Relaxed structures: Cd(0001) on TiAl-ended Ti3AlN(001) (antiperovskite structure)

The metal film is strained to fit the substrate, and the learned potential PET-MAD placed it. DFT then relaxed the substrate's upper half and the film's two nearest planes, with the rest of the film rigid.

The strained film alone (64 Cd atoms), relaxed in r2SCAN+rVV10:
64
Lattice="4.1047 4.1047 0 -16.4188 12.3141 0 0 0 28.6128" pbc="T T F"
Cd -4.712 5.572 14.318
Cd -7.538 6.343 14.347
Cd -8.346 9.116 14.334
Cd -12.681 15.541 14.348
Cd -1.133 1.94 14.396
Cd 0.91 4.008 14.376
Cd -1.911 4.757 14.361
Cd 0.128 6.822 14.375
Cd -2.677 7.639 14.354
Cd -5.492 8.398 14.43
Cd -11.136 9.884 14.391
Cd -13.96 10.665 14.383
Cd -6.287 11.158 14.372
Cd -9.093 11.945 14.352
Cd -11.909 12.716 14.356
Cd -14.73 13.489 14.375
Cd -5.147 3.939 17.125
Cd -3.099 5.988 17.148
Cd -8.739 7.524 17.149
Cd -12.336 11.103 17.149
Cd 0.489 2.387 17.16
Cd -2.333 3.162 17.164
Cd 2.54 4.44 17.165
Cd -0.282 5.212 17.185
Cd -5.917 6.753 17.187
Cd -3.866 8.811 17.161
Cd -6.692 9.577 17.17
Cd -9.516 10.337 17.171
Cd -15.161 11.876 17.154
Cd -7.466 12.392 17.158
Cd -10.287 13.16 17.162
Cd -13.11 13.928 17.164
Cd -1.128 1.956 19.915
Cd 0.925 4.008 19.915
Cd -1.897 4.778 19.915
Cd -4.719 5.547 19.915
Cd -7.541 6.317 19.915
Cd 0.155 6.83 19.915
Cd -2.667 7.6 19.915
Cd -5.489 8.37 19.915
Cd -8.311 9.139 19.915
Cd -11.133 9.909 19.915
Cd -13.955 10.678 19.915
Cd -6.259 11.192 19.915
Cd -9.081 11.961 19.915
Cd -11.903 12.731 19.915
Cd -14.725 13.5 19.915
Cd -12.672 15.553 19.915
Cd 0.497 2.383 22.7
Cd -2.325 3.153 22.7
Cd -5.147 3.923 22.7
Cd 2.549 4.436 22.7
Cd -0.273 5.205 22.7
Cd -3.095 5.975 22.7
Cd -5.917 6.745 22.7
Cd -8.739 7.514 22.7
Cd -3.864 8.797 22.7
Cd -6.686 9.567 22.7
Cd -9.508 10.336 22.7
Cd -12.33 11.106 22.7
Cd -15.152 11.876 22.7
Cd -7.456 12.389 22.7
Cd -10.278 13.158 22.7
Cd -13.1 13.928 22.7

The substrate's slab alone (14 Al, 14 N and 42 Ti atoms), relaxed in r2SCAN+rVV10:
70
Lattice="4.1047 4.1047 0 -16.4188 12.3141 0 0 0 28.6128" pbc="T T F"
N -2.052 2.053 5.5
N 2.053 2.053 5.5
N -6.156 6.157 5.5
N -2.052 6.157 5.5
N -10.261 10.262 5.5
N -6.156 10.262 5.5
N -10.261 14.367 5.5
Ti 0 2.052 5.82
Ti -2.052 4.105 5.819
Ti 2.052 4.105 5.819
Ti -8.209 6.157 5.82
Ti -4.104 6.157 5.82
Ti 0.001 6.157 5.82
Ti -10.262 8.21 5.819
Ti -6.157 8.21 5.819
Ti -2.052 8.21 5.819
Ti -12.314 10.262 5.82
Ti -8.209 10.262 5.82
Ti -14.367 12.314 5.819
Ti -10.262 12.314 5.819
Ti -12.314 14.366 5.82
Al 0 0 7.698
Ti -2.052 2.052 7.698
Ti 2.052 2.052 7.698
Al -4.105 4.105 7.698
Al 0 4.105 7.698
Ti -6.157 6.157 7.698
Ti -2.052 6.157 7.698
Al -8.209 8.209 7.698
Al -4.105 8.209 7.698
Ti -10.262 10.262 7.698
Ti -6.157 10.262 7.698
Al -12.314 12.314 7.698
Al -8.209 12.314 7.698
Ti -10.262 14.366 7.698
N -2.052 2.052 9.75
Ti 0 2.052 9.75
N 2.052 2.052 9.75
Ti -2.052 4.105 9.75
Ti 2.052 4.105 9.75
Ti -8.209 6.157 9.75
N -6.157 6.157 9.75
Ti -4.105 6.157 9.75
N -2.052 6.157 9.75
Ti 0 6.157 9.75
Ti -10.262 8.209 9.75
Ti -6.157 8.209 9.75
Ti -2.052 8.209 9.75
Ti -12.314 10.262 9.75
N -10.262 10.262 9.75
Ti -8.209 10.262 9.75
N -6.157 10.262 9.75
Ti -14.367 12.314 9.75
Ti -10.262 12.314 9.75
Ti -12.314 14.366 9.75
N -10.262 14.366 9.75
Al 0 -0.001 11.758
Ti -2.053 2.052 11.779
Ti 2.052 2.052 11.779
Al -4.104 4.104 11.758
Al 0 4.104 11.758
Ti -6.157 6.157 11.779
Ti -2.053 6.157 11.779
Al -8.209 8.209 11.758
Al -4.104 8.209 11.758
Ti -10.262 10.261 11.779
Ti -6.157 10.261 11.779
Al -12.314 12.313 11.758
Al -8.209 12.313 11.758
Ti -10.262 14.366 11.779

The strained film alone (64 Cd atoms), relaxed in r2SCAN+rVV10:
64
Lattice="4.1047 4.1047 0 -16.4188 12.3141 0 0 0 28.6128" pbc="T T F"
Cd -1.115 2.016 13.984
Cd 0.938 4.068 13.985
Cd -1.884 4.838 13.984
Cd -4.706 5.607 13.984
Cd -7.528 6.377 13.984
Cd 0.168 6.89 13.984
Cd -2.654 7.66 13.984
Cd -5.476 8.429 13.984
Cd -8.298 9.199 13.985
Cd -11.12 9.968 13.985
Cd -13.942 10.738 13.984
Cd -6.245 11.251 13.984
Cd -9.068 12.021 13.985
Cd -11.89 12.79 13.984
Cd -14.712 13.56 13.985
Cd -12.659 15.613 13.984
Cd 0.506 2.453 16.796
Cd -2.316 3.223 16.796
Cd -5.138 3.992 16.796
Cd 2.559 4.505 16.796
Cd -0.263 5.275 16.796
Cd -3.085 6.044 16.796
Cd -5.907 6.814 16.796
Cd -8.729 7.584 16.796
Cd -3.855 8.867 16.796
Cd -6.677 9.636 16.796
Cd -9.499 10.406 16.796
Cd -12.321 11.175 16.796
Cd -15.143 11.945 16.796
Cd -7.447 12.458 16.796
Cd -10.269 13.228 16.796
Cd -13.091 13.997 16.796
Cd -1.11 2.016 19.558
Cd 0.942 4.068 19.558
Cd -1.88 4.838 19.558
Cd -4.702 5.607 19.558
Cd -7.524 6.377 19.558
Cd 0.172 6.89 19.558
Cd -2.649 7.66 19.558
Cd -5.471 8.429 19.558
Cd -8.293 9.199 19.558
Cd -11.115 9.969 19.558
Cd -13.937 10.738 19.558
Cd -6.241 11.251 19.558
Cd -9.063 12.021 19.558
Cd -11.885 12.791 19.558
Cd -14.707 13.56 19.558
Cd -12.655 15.613 19.558
Cd 0.514 2.443 22.344
Cd -2.307 3.213 22.344
Cd -5.129 3.983 22.344
Cd 2.567 4.496 22.344
Cd -0.255 5.265 22.344
Cd -3.077 6.035 22.344
Cd -5.899 6.805 22.344
Cd -8.721 7.574 22.344
Cd -3.847 8.857 22.344
Cd -6.669 9.627 22.344
Cd -9.491 10.396 22.344
Cd -12.313 11.166 22.344
Cd -15.135 11.935 22.344
Cd -7.438 12.449 22.344
Cd -10.26 13.218 22.344
Cd -13.082 13.988 22.344
